Relaxed structures from a DFT study of gaseous PMe2(OSiMe3); name: dimethyl(trimethylsiloxy)phosphine

They can include metastable forms and fragments. An ion may have rearranged or come apart. Learned potentials proposed many of the starting structures.

The neutral form of PMe2(OSiMe3) (5 C, 15 H, 1 O, 1 P and 1 Si atoms, singlet), relaxed in ωB97X-D3(BJ):
23
pbc="F F F"
P -1.142 -1.05 -0.755
C -2.179 -1.938 0.462
H -2.81 -2.673 -0.063
H -2.819 -1.24 1.024
H -1.534 -2.483 1.167
C -2.454 -0.105 -1.611
H -3.073 0.455 -0.893
H -1.995 0.601 -2.319
H -3.09 -0.799 -2.183
C 1.683 1.082 -1.347
Si 1.068 0.538 0.329
C 2.033 -0.945 0.919
C 1.161 1.931 1.561
O -0.546 0.138 0.219
H 1.112 1.949 -1.717
H 2.746 1.371 -1.302
H 1.585 0.268 -2.082
H 1.939 -1.781 0.207
H 1.67 -1.29 1.901
H 3.104 -0.704 1.02
H 2.202 2.263 1.698
H 0.569 2.796 1.223
H 0.772 1.616 2.542

The cation of PMe2(OSiMe3) (5 C, 15 H, 1 O, 1 P and 1 Si atoms, charge +1, doublet), relaxed in ωB97X-D3(BJ):
23
pbc="F F F"
P -1.341 -1.089 -0.424
C -2.583 -1.85 0.611
H -3.246 -2.468 -0.012
H -3.166 -1.054 1.104
H -2.096 -2.476 1.372
C -2.081 -0.111 -1.729
H -2.652 0.714 -1.269
H -1.301 0.298 -2.384
H -2.758 -0.75 -2.315
C 1.383 1.094 -1.364
Si 1.203 0.481 0.376
C 2.376 -0.884 0.79
C 1.103 1.823 1.637
O -0.385 -0.266 0.456
H 0.631 1.857 -1.618
H 2.373 1.566 -1.476
H 1.336 0.277 -2.103
H 2.325 -1.705 0.058
H 2.18 -1.294 1.793
H 3.409 -0.499 0.783
H 2.068 2.355 1.685
H 0.326 2.562 1.387
H 0.894 1.419 2.639

The neutral form of PMe(OSiMe3) (4 C, 12 H, 1 O, 1 P and 1 Si atoms, doublet), relaxed in ωB97X-D3(BJ):
19
pbc="F F F"
P -2.203 0.223 0.387
C -2.742 1.161 1.861
H -2.379 2.201 1.815
H -2.354 0.696 2.782
H -3.842 1.167 1.9
C 2.223 0.357 0.39
Si 0.633 -0.231 -0.376
C 0.425 0.431 -2.106
C 0.52 -2.091 -0.37
O -0.589 0.385 0.588
H 2.321 -0.009 1.424
H 2.266 1.458 0.412
H 3.091 -0.006 -0.184
H 1.225 0.06 -2.767
H 0.458 1.532 -2.115
H -0.541 0.118 -2.534
H 0.614 -2.49 0.653
H 1.321 -2.535 -0.984
H -0.446 -2.428 -0.777

The cation of PMe(OSiMe3) (4 C, 12 H, 1 O, 1 P and 1 Si atoms, charge +1, singlet), relaxed in ωB97X-D3(BJ):
19
pbc="F F F"
P -1.905 1.052 0.311
C -2.703 1.134 1.9
H -2.018 0.969 2.744
H -3.467 0.327 1.888
H -3.256 2.084 1.989
C 2.187 0.515 0.312
Si 0.725 -0.301 -0.459
C 0.298 0.313 -2.15
C 0.641 -2.131 -0.261
O -0.629 0.263 0.587
H 2.311 0.211 1.362
H 2.118 1.612 0.264
H 3.097 0.215 -0.234
H 1.093 0.002 -2.848
H 0.24 1.412 -2.197
H -0.646 -0.11 -2.527
H 0.766 -2.43 0.791
H 1.456 -2.595 -0.84
H -0.309 -2.543 -0.636

The anion of PMe(OSiMe3) (4 C, 12 H, 1 O, 1 P and 1 Si atoms, charge -1, singlet), relaxed in ωB97X-D3(BJ):
19
pbc="F F F"
P 1.912 1.173 0.996
C 1.296 2.803 0.325
H 1.609 3.583 1.044
H 1.742 3.054 -0.655
H 0.196 2.864 0.224
C -1.518 0.437 0.177
Si -0.017 -0.649 -0.148
C -0.344 -1.58 -1.76
C 0.089 -1.938 1.217
O 1.363 0.182 -0.362
H -1.692 1.127 -0.665
H -2.427 -0.175 0.318
H -1.343 1.033 1.086
H -0.445 -0.874 -2.601
H -1.27 -2.18 -1.7
H 0.492 -2.261 -1.99
H 0.924 -2.633 1.024
H -0.843 -2.526 1.289
H 0.276 -1.438 2.18
